Relaxed structures: P21/m Ir4Si5(100) on P63/mmc Mg(0001)

3 cells of Ir4Si5(100) on 16 of Mg(0001), with [010] along [1-100]; the film is strained by +1.8% and +0.4% in the plane and −0.8% along its normal. The learned potential PET-MAD placed the film on the substrate, for up to three pairs of terminations. DFT then relaxed up to 6 Å on each side of the interface, with the rest of the substrate held and the rest of the film rigid, and the same atoms of each slab alone.

The interface (48 Ir, 80 Mg and 60 Si atoms), relaxed in r2SCAN+rVV10:
188
Lattice="0 10.8834 0 -12.567 0 0 0 0 36" pbc="T T F"
Mg -10.996 0.907 6.514
Mg -7.854 0.907 6.514
Mg -4.712 0.907 6.514
Mg -1.571 0.907 6.514
Mg -9.425 3.628 6.514
Mg -6.283 3.628 6.514
Mg -3.142 3.628 6.514
Mg 0 3.628 6.514
Mg -10.996 6.349 6.514
Mg -7.854 6.349 6.514
Mg -4.712 6.349 6.514
Mg -1.571 6.349 6.514
Mg -9.425 9.07 6.514
Mg -6.283 9.07 6.514
Mg -3.142 9.07 6.514
Mg 0 9.07 6.514
Mg -9.424 1.813 9.131
Mg -6.282 1.813 9.131
Mg -3.14 1.813 9.131
Mg 0.001 1.813 9.131
Mg -10.995 4.534 9.131
Mg -7.853 4.534 9.131
Mg -4.711 4.534 9.131
Mg -1.57 4.534 9.131
Mg -9.424 7.255 9.131
Mg -6.282 7.255 9.131
Mg -3.14 7.255 9.131
Mg 0.001 7.255 9.131
Mg -10.995 9.975 9.131
Mg -7.853 9.975 9.131
Mg -4.711 9.975 9.131
Mg -1.57 9.975 9.131
Mg -10.996 0.907 11.728
Mg -7.854 0.907 11.728
Mg -4.713 0.907 11.728
Mg -1.571 0.907 11.728
Mg -9.425 3.628 11.728
Mg -6.284 3.628 11.728
Mg -3.142 3.628 11.728
Mg 0 3.628 11.728
Mg -10.996 6.349 11.728
Mg -7.854 6.349 11.728
Mg -4.713 6.349 11.728
Mg -1.571 6.349 11.728
Mg -9.425 9.069 11.728
Mg -6.284 9.069 11.728
Mg -3.142 9.069 11.728
Mg 0 9.069 11.728
Mg -10.834 10.034 14.112
Mg -0.003 1.692 14.197
Mg -9.462 1.907 14.228
Mg -11.02 4.502 14.166
Mg -4.635 4.504 14.202
Mg -7.856 4.558 14.2
Mg -9.534 7.241 14.185
Mg -0.125 7.396 14.228
Mg -1.489 4.569 14.437
Mg -1.572 10.008 14.371
Mg -3.11 1.816 14.499
Mg -6.371 7.166 14.45
Mg -3.222 7.207 14.473
Mg -4.684 9.921 14.493
Mg -7.789 9.955 14.553
Mg -6.346 1.888 14.681
Mg -11.404 6.291 16.501
Mg -12.485 3.117 16.689
Mg -11.978 9.523 16.677
Mg -9.359 0.621 16.838
Mg -9.194 4.047 16.814
Mg -6.058 4.467 16.752
Mg -8.713 7.907 16.925
Mg -3.205 3.854 16.973
Mg -4.825 0.759 17.139
Mg -5.123 7.889 17.109
Mg -2.069 8.506 17.058
Mg -1.717 0.677 17.247
Mg -1.304 5.9 17.763
Si -10.58 2.424 18.417
Si -9.935 5.975 18.557
Si -10.134 9.689 18.556
Mg -7.034 2.328 18.736
Si -3.705 6.061 18.823
Mg -7.163 9.848 18.787
Ir -12.025 0.551 18.86
Ir -11.927 4.434 18.919
Mg -7.148 6.048 18.928
Ir -12.064 7.786 18.917
Si -3.49 9.678 18.927
Si -3.339 2.289 19.031
Ir -9.155 0.795 19.779
Ir -9.127 4 19.793
Ir -2.247 4.261 19.796
Ir -2.287 7.762 19.843
Ir -9.128 7.866 19.797
Ir -5.103 0.578 19.915
Ir -5.125 4.203 19.858
Ir -5.165 7.893 19.898
Ir -2.179 0.502 19.983
Si -0.472 2.462 20.163
Si -0.429 9.584 20.242
Si -0.375 6.078 20.381
Si -11.182 0.613 21.024
Si -11.118 4.187 21.081
Si -11.107 7.857 21.059
Si -7.234 4.167 21.241
Si -7.249 0.624 21.255
Si -5.406 2.403 21.342
Si -5.42 6.024 21.297
Si -7.263 7.865 21.264
Si -9.198 5.976 21.359
Si -9.222 9.737 21.356
Si -5.429 9.673 21.373
Si -9.251 2.387 21.552
Si -3.475 4.21 21.896
Si -3.496 7.838 21.93
Si -3.462 0.571 21.995
Ir -1.731 2.415 22.264
Ir -1.731 6.019 22.303
Ir -1.724 9.614 22.295
Ir -11.482 2.39 22.427
Ir -11.42 6.03 22.41
Ir -11.445 9.681 22.387
Ir -7.266 2.397 22.942
Ir -7.274 6.016 22.877
Ir -7.295 9.673 22.905
Si -0.621 0.58 23.407
Ir -4.327 2.405 23.385
Si -0.617 4.207 23.425
Ir -4.342 6.013 23.354
Si -0.611 7.832 23.433
Ir -4.34 9.646 23.404
Si -9.502 6.029 23.941
Si -9.533 9.659 23.927
Si -9.529 2.397 24.007
Si -5.902 0.582 24.222
Si -5.902 4.21 24.222
Si -5.902 7.837 24.222
Ir -11.064 0.589 24.666
Si -2.233 2.394 24.692
Ir -11.064 4.217 24.666
Si -2.233 6.021 24.692
Ir -11.064 7.845 24.666
Si -2.233 9.649 24.692
Ir -8.138 0.582 25.222
Ir -8.138 4.21 25.222
Ir -8.138 7.838 25.222
Ir -3.961 0.579 25.691
Ir -3.961 4.206 25.691
Ir -3.961 7.834 25.691
Ir -1.109 0.579 25.82
Ir -1.109 4.207 25.82
Ir -1.109 7.834 25.82
Si -11.923 2.398 26.134
Si -11.923 6.025 26.134
Si -11.923 9.653 26.134
Si -9.99 0.589 26.736
Si -9.99 4.217 26.736
Si -9.99 7.845 26.736
Si -6.232 0.581 26.755
Si -6.232 4.208 26.755
Si -6.232 7.836 26.755
Si -8.213 2.398 26.975
Si -4.297 2.393 27.038
Si -8.213 6.026 26.975
Si -4.297 6.021 27.038
Si -4.297 9.649 27.038
Si -8.213 9.653 26.975
Si -2.424 0.582 27.845
Si -2.424 4.21 27.845
Si -2.424 7.838 27.845
Ir -10.417 2.404 28.083
Ir -10.417 6.032 28.083
Ir -10.417 9.659 28.083
Ir -0.697 2.394 28.173
Ir -0.697 6.022 28.173
Ir -0.697 9.65 28.173
Ir -6.243 2.395 28.299
Ir -6.243 6.022 28.299
Ir -6.243 9.65 28.299
Si -12.033 0.581 28.935
Si -12.033 4.209 28.935
Si -12.033 7.837 28.935
Ir -3.382 2.398 29.128
Ir -3.382 6.025 29.128
Ir -3.382 9.653 29.128
Si -4.94 0.581 29.563
Si -4.94 4.209 29.563
Si -4.94 7.837 29.563

The strained slab of P21/m Ir4Si5(100) alone (48 Ir and 60 Si atoms), relaxed in r2SCAN+rVV10:
108
Lattice="0 10.8834 0 -12.567 0 0 0 0 25.6" pbc="T T F"
Si -10.457 2.361 7.285
Si -10.457 6.03 7.285
Si -10.328 9.637 7.291
Ir -12.011 0.515 7.724
Ir -11.987 4.196 7.688
Ir -12.011 7.877 7.724
Si -3.551 9.636 7.731
Si -3.161 2.288 7.993
Si -3.161 6.101 7.992
Ir -9.117 0.59 8.529
Ir -9.127 4.197 8.536
Ir -9.116 7.801 8.529
Ir -2.13 0.338 8.663
Ir -2.089 4.194 8.674
Ir -2.129 8.051 8.662
Ir -4.961 0.577 8.772
Ir -4.901 4.194 8.796
Ir -4.961 7.811 8.772
Si -0.417 2.343 8.963
Si -0.417 6.048 8.963
Si -0.296 9.637 9.118
Si -11.048 0.581 9.793
Si -11.086 4.197 9.771
Si -11.047 7.813 9.793
Si -7.182 0.581 9.902
Si -7.171 4.195 9.885
Si -7.182 7.809 9.902
Si -9.15 2.399 10.12
Si -5.397 2.391 10.1
Si -9.15 5.994 10.121
Si -5.397 5.997 10.1
Si -9.14 9.637 10.104
Si -5.407 9.636 10.089
Si -3.45 0.543 10.704
Si -3.425 4.193 10.719
Si -3.45 7.844 10.704
Ir -1.684 2.378 11.019
Ir -1.685 6.009 11.019
Ir -11.398 2.392 11.131
Ir -11.399 6.004 11.131
Ir -11.383 9.639 11.139
Ir -1.679 9.636 11.098
Ir -7.242 2.386 11.636
Ir -7.242 6.003 11.636
Ir -7.245 9.636 11.628
Ir -4.293 2.373 12.146
Ir -4.293 6.012 12.146
Si -0.585 0.577 12.18
Si -0.57 4.194 12.153
Si -0.585 7.811 12.18
Ir -4.321 9.634 12.152
Si -9.484 2.384 12.668
Si -9.484 6.01 12.668
Si -9.469 9.639 12.675
Si -5.877 0.565 12.965
Si -5.877 4.193 12.965
Si -5.877 7.821 12.965
Ir -11.039 0.573 13.41
Si -2.209 2.377 13.435
Ir -11.039 4.2 13.41
Si -2.209 6.005 13.435
Ir -11.039 7.828 13.41
Si -2.209 9.632 13.435
Ir -8.113 0.565 13.965
Ir -8.113 4.193 13.965
Ir -8.113 7.821 13.965
Ir -3.936 0.562 14.434
Ir -3.936 4.189 14.434
Ir -3.936 7.817 14.434
Ir -1.085 0.562 14.563
Ir -1.085 4.19 14.563
Ir -1.085 7.818 14.563
Si -11.898 2.381 14.877
Si -11.898 6.008 14.877
Si -11.898 9.636 14.877
Si -9.965 0.572 15.479
Si -6.207 0.564 15.498
Si -9.965 4.2 15.479
Si -6.207 4.192 15.498
Si -9.965 7.828 15.479
Si -6.207 7.819 15.498
Si -8.188 2.381 15.718
Si -8.188 6.009 15.718
Si -8.188 9.637 15.718
Si -4.272 2.376 15.781
Si -4.272 6.004 15.781
Si -4.272 9.632 15.781
Si -2.399 0.566 16.588
Si -2.399 4.193 16.588
Si -2.399 7.821 16.588
Ir -10.392 2.387 16.826
Ir -10.392 6.015 16.826
Ir -10.392 9.643 16.826
Ir -0.672 2.377 16.916
Ir -0.672 6.005 16.916
Ir -0.672 9.633 16.916
Ir -6.218 2.378 17.042
Ir -6.218 6.006 17.042
Ir -6.218 9.633 17.042
Si -12.008 0.565 17.678
Si -12.008 4.192 17.678
Si -12.008 7.82 17.678
Ir -3.357 2.381 17.871
Ir -3.357 6.009 17.871
Ir -3.357 9.636 17.871
Si -4.915 0.564 18.306
Si -4.915 4.192 18.306
Si -4.915 7.82 18.306
